Relaxed crystal structures

BaSrZr2O6 (Cmmm), relaxed in HSE06:
{"group": "Cmmm", "cell": {"a": 8.259, "b": 8.311, "c": 4.182}, "sites": [["Ba", "2a", 0, 0, 0], ["Sr", "2b", 0.5, 0, 0], ["Zr", "4f", 0.25, 0.25, 0.5], ["O", "4e", 0.25, 0.25, 0], ["O", "4h", 0.2873, 0, 0.5], ["O", "4j", 0, 0.2184, 0.5]]}

ZrO2 (P42/nmc), relaxed in HSE06:
{"group": "P4_2/nmc", "origin": 2, "cell": {"a": 3.588, "c": 5.201}, "sites": [["Zr", "2a", 0.75, 0.25, 0.75], ["O", "4d", 0.25, 0.25, 0.0519]]}

Hf4Zr3GeO16 (I-4m2), relaxed in HSE06:
{"group": "I-4m2", "cell": {"a": 7.177, "c": 10.141}, "sites": [["Ge", "2a", 0, 0, 0], ["Zr", "2b", 0, 0, 0.5], ["Zr", "4f", 0, 0.5, 0.0036], ["Hf", "8h", 0.2463, 0.7463, 0.25], ["O", "8i", 0.2036, 0, 0.1033], ["O", "8i", 0.289, 0, 0.3555], ["O", "8i", 0.2238, 0, 0.6136], ["O", "8i", 0.2949, 0, 0.8531]]}

Hf4Zr3GeO16 (P-42m), relaxed in HSE06:
{"group": "P-42m", "cell": {"a": 5.044, "c": 10.296}, "sites": [["Ge", "1a", 0, 0, 0], ["Zr", "1d", 0.5, 0.5, 0], ["Hf", "4m", 0, 0.5, 0.2484], ["Zr", "1c", 0, 0, 0.5], ["Zr", "1b", 0.5, 0.5, 0.5], ["O", "4n", 0.2073, 0.2073, 0.0957], ["O", "4n", 0.2492, 0.2492, 0.3486], ["O", "4n", 0.2489, 0.2489, 0.6013], ["O", "4n", 0.3029, 0.3029, 0.8463]]}

Hf9Zr5Ge2O32 (P-42m), relaxed in HSE06:
{"group": "P-42m", "cell": {"a": 5.042, "c": 20.612}, "sites": [["Ge", "1a", 0, 0, 0], ["Ge", "1c", 0, 0, 0.5], ["Zr", "1d", 0.5, 0.5, 0], ["Hf", "1b", 0.5, 0.5, 0.5], ["Hf", "4m", 0, 0.5, 0.1242], ["Hf", "4m", 0, 0.5, 0.624], ["Zr", "2g", 0, 0, 0.2501], ["Zr", "2h", 0.5, 0.5, 0.2501], ["O", "4n", 0.2077, 0.2077, 0.0476], ["O", "4n", 0.2475, 0.2475, 0.1741], ["O", "4n", 0.2499, 0.2499, 0.3005], ["O", "4n", 0.3031, 0.3031, 0.4231], ["O", "4n", 0.2085, 0.2085, 0.5472], ["O", "4n", 0.2472, 0.2472, 0.6739], ["O", "4n", 0.2498, 0.2498, 0.8003], ["O", "4n", 0.3029, 0.3029, 0.923]]}

Hf4Zr3GeO16 (P-4m2), relaxed in HSE06:
{"group": "P-4m2", "cell": {"a": 7.18, "c": 5.069}, "sites": [["Ge", "1a", 0, 0, 0], ["Zr", "1b", 0.5, 0.5, 0], ["Zr", "2g", 0, 0.5, 0.0204], ["Hf", "4i", 0.2509, 0.2509, 0.5], ["O", "4j", 0.2048, 0, 0.1993], ["O", "4j", 0.2967, 0, 0.6884], ["O", "4k", 0.2802, 0.5, 0.2425], ["O", "4k", 0.2118, 0.5, 0.7334]]}

Zr3GeO8 (P-43m), relaxed in HSE06:
{"group": "P-43m", "cell": {"a": 5.049}, "sites": [["Zr", "3c", 0, 0.5, 0.5], ["Ge", "1a", 0, 0, 0], ["O", "4e", 0.2035, 0.2035, 0.2035], ["O", "4e", 0.6994, 0.6994, 0.6994]]}

Hf6Zr3GeO20 (P-42m), relaxed in HSE06:
{"group": "P-42m", "cell": {"a": 5.05, "c": 25.682}, "sites": [["Hf", "2e", 0.5, 0, 0], ["Ge", "2g", 0, 0, 0.0979], ["Hf", "2h", 0.5, 0.5, 0.098], ["Hf", "4m", 0, 0.5, 0.1971], ["Zr", "2g", 0, 0, 0.2986], ["Zr", "2h", 0.5, 0.5, 0.2968], ["Hf", "4m", 0, 0.5, 0.3988], ["Zr", "1c", 0, 0, 0.5], ["Zr", "1b", 0.5, 0.5, 0.5], ["O", "4n", 0.2997, 0.2997, 0.0387], ["O", "4n", 0.2058, 0.2058, 0.1369], ["O", "4n", 0.2529, 0.2529, 0.2374], ["O", "4n", 0.251, 0.251, 0.3384], ["O", "4n", 0.2492, 0.2492, 0.4391], ["O", "4n", 0.2504, 0.2504, 0.5405], ["O", "4n", 0.2495, 0.2495, 0.6415], ["O", "4n", 0.2464, 0.2464, 0.743], ["O", "4n", 0.3033, 0.3033, 0.8413], ["O", "4n", 0.2058, 0.2058, 0.9413]]}

Hf9Zr5Ge2O32 (P-42m), relaxed in r2SCAN:
{"group": "P-42m", "cell": {"a": 5.047, "c": 20.67}, "sites": [["Ge", "1a", 0, 0, 0], ["Ge", "1c", 0, 0, 0.5], ["Zr", "1d", 0.5, 0.5, 0], ["Hf", "1b", 0.5, 0.5, 0.5], ["Hf", "4m", 0, 0.5, 0.1242], ["Hf", "4m", 0, 0.5, 0.6238], ["Zr", "2g", 0, 0, 0.2503], ["Zr", "2h", 0.5, 0.5, 0.2502], ["O", "4n", 0.2081, 0.2081, 0.0474], ["O", "4n", 0.2477, 0.2477, 0.1737], ["O", "4n", 0.2498, 0.2498, 0.3006], ["O", "4n", 0.3032, 0.3032, 0.4231], ["O", "4n", 0.2091, 0.2091, 0.547], ["O", "4n", 0.2473, 0.2473, 0.6733], ["O", "4n", 0.2497, 0.2497, 0.8002], ["O", "4n", 0.3025, 0.3025, 0.9226]]}

Hf9Zr5Ge2O32 (P1), relaxed in HSE06:
{"group": "P1", "cell": {"a": 20.625, "b": 5.114, "c": 5.367, "alpha": 91.22, "beta": 100.2, "gamma": 91.19}, "sites": [["Ge", "1a", 0.0703, 0.0444, 0.2928], ["Hf", "1a", 0.3057, 0.0278, 0.2857], ["Zr", "1a", 0.5573, 0.0487, 0.2924], ["Hf", "1a", 0.8058, 0.0743, 0.2984], ["Hf", "1a", 0.192, 0.5175, 0.1934], ["Zr", "1a", 0.4437, 0.5354, 0.2074], ["Hf", "1a", 0.6948, 0.5579, 0.2148], ["Hf", "1a", 0.9476, 0.5812, 0.2422], ["Hf", "1a", 0.1942, 0.9269, 0.7019], ["Zr", "1a", 0.4433, 0.9515, 0.7077], ["Hf", "1a", 0.6944, 0.9726, 0.7143], ["Ge", "1a", 0.9298, 0.9566, 0.7072], ["Hf", "1a", 0.0524, 0.4199, 0.7578], ["Zr", "1a", 0.3056, 0.4424, 0.7845], ["Zr", "1a", 0.5567, 0.4647, 0.7933], ["Hf", "1a", 0.8081, 0.4837, 0.8067], ["O", "1a", -0.007, 0.722, 0.6131], ["O", "1a", 0.2619, 0.7262, 0.5189], ["O", "1a", 0.512, 0.7457, 0.5259], ["O", "1a", 0.7631, 0.7629, 0.535], ["O", "1a", 0.2371, 0.2215, 0.9661], ["O", "1a", 0.4884, 0.2443, 0.9741], ["O", "1a", 0.7387, 0.268, 0.9803], ["O", "1a", 0.979, 0.2149, 0.87], ["O", "1a", 0.2369, 0.2375, 0.4642], ["O", "1a", 0.4883, 0.254, 0.4744], ["O", "1a", 0.7379, 0.2757, 0.4807], ["O", "1a", 1.007, 0.2793, 0.3868], ["O", "1a", 0.0209, 0.7867, 0.1296], ["O", "1a", 0.2611, 0.7339, 0.0204], ["O", "1a", 0.512, 0.756, 0.0261], ["O", "1a", 0.763, 0.7795, 0.0345], ["O", "1a", 0.1094, 0.14, 0.617], ["O", "1a", 0.3591, 0.1714, 0.6357], ["O", "1a", 0.6107, 0.1924, 0.6464], ["O", "1a", 0.8565, 0.1925, 0.6617], ["O", "1a", 0.1402, 0.6442, 0.8403], ["O", "1a", 0.3901, 0.6741, 0.8562], ["O", "1a", 0.6414, 0.6971, 0.8656], ["O", "1a", 0.8935, 0.7244, 0.8889], ["O", "1a", 0.1432, 0.8077, 0.339], ["O", "1a", 0.3895, 0.8065, 0.3547], ["O", "1a", 0.6413, 0.8284, 0.3646], ["O", "1a", 0.8907, 0.8618, 0.3829], ["O", "1a", 0.1065, 0.2763, 0.1109], ["O", "1a", 0.3591, 0.302, 0.1353], ["O", "1a", 0.6104, 0.327, 0.1453], ["O", "1a", 0.8597, 0.3573, 0.1602]]}

Hf9Zr5Ge2O32 (P1), relaxed in HSE06:
{"group": "P1", "cell": {"a": 5.039, "b": 5.059, "c": 20.711, "alpha": 90.14, "beta": 89.73, "gamma": 90}, "sites": [["Zr", "1a", 0.5, 0, 0], ["Zr", "1a", 0.0035, 0.4992, 0.0005], ["Ge", "1a", 0.0027, 0.0039, 0.1225], ["Zr", "1a", 0.5084, 0.5023, 0.1229], ["Ge", "1a", 0.007, -0.0014, 0.8782], ["Zr", "1a", 0.5083, 0.4988, 0.878], ["Zr", "1a", 0.5058, -0.0198, 0.2421], ["Hf", "1a", 0.0207, 0.481, 0.253], ["Hf", "1a", 0.0244, -0.0175, 0.3677], ["Hf", "1a", 0.4946, 0.4832, 0.3822], ["Hf", "1a", 0.4937, -0.0162, 0.4944], ["Hf", "1a", 0.0224, 0.4823, 0.5097], ["Hf", "1a", 0.0147, -0.0168, 0.6222], ["Hf", "1a", 0.4919, 0.4786, 0.6365], ["Hf", "1a", 0.4903, -0.0089, 0.7517], ["Hf", "1a", 0.0037, 0.4843, 0.7587], ["O", "1a", 0.303, 0.3006, 0.0497], ["O", "1a", 0.7, 0.7, 0.0458], ["O", "1a", 0.3024, 0.6984, 0.9513], ["O", "1a", 0.7041, 0.2979, 0.9526], ["O", "1a", 0.2083, 0.1981, 0.174], ["O", "1a", 0.766, 0.8092, 0.1638], ["O", "1a", 0.2071, 0.7911, 0.8282], ["O", "1a", 0.8043, 0.2092, 0.8311], ["O", "1a", 0.3073, 0.2962, 0.8048], ["O", "1a", 0.6974, 0.6998, 0.8001], ["O", "1a", 0.2918, 0.6901, 0.1973], ["O", "1a", 0.7011, 0.3164, 0.2048], ["O", "1a", 0.2109, 0.2005, 0.928], ["O", "1a", 0.7979, 0.7915, 0.9252], ["O", "1a", 0.207, 0.7971, 0.0737], ["O", "1a", 0.8, 0.216, 0.0753], ["O", "1a", 0.8222, 0.8165, 0.2859], ["O", "1a", 0.8107, 0.3174, 0.3353], ["O", "1a", 0.2894, 0.7337, 0.3206], ["O", "1a", 0.2875, 0.2338, 0.3025], ["O", "1a", 0.7001, 0.3261, 0.4645], ["O", "1a", 0.6994, 0.8254, 0.4114], ["O", "1a", 0.2262, 0.235, 0.431], ["O", "1a", 0.2259, 0.7349, 0.4462], ["O", "1a", 0.8126, 0.824, 0.5394], ["O", "1a", 0.8143, 0.3215, 0.5902], ["O", "1a", 0.2869, 0.7345, 0.5738], ["O", "1a", 0.2897, 0.2336, 0.5581], ["O", "1a", 0.7151, 0.2861, 0.7109], ["O", "1a", 0.7158, 0.7978, 0.6713], ["O", "1a", 0.2288, 0.2269, 0.6842], ["O", "1a", 0.2307, 0.731, 0.7013]]}
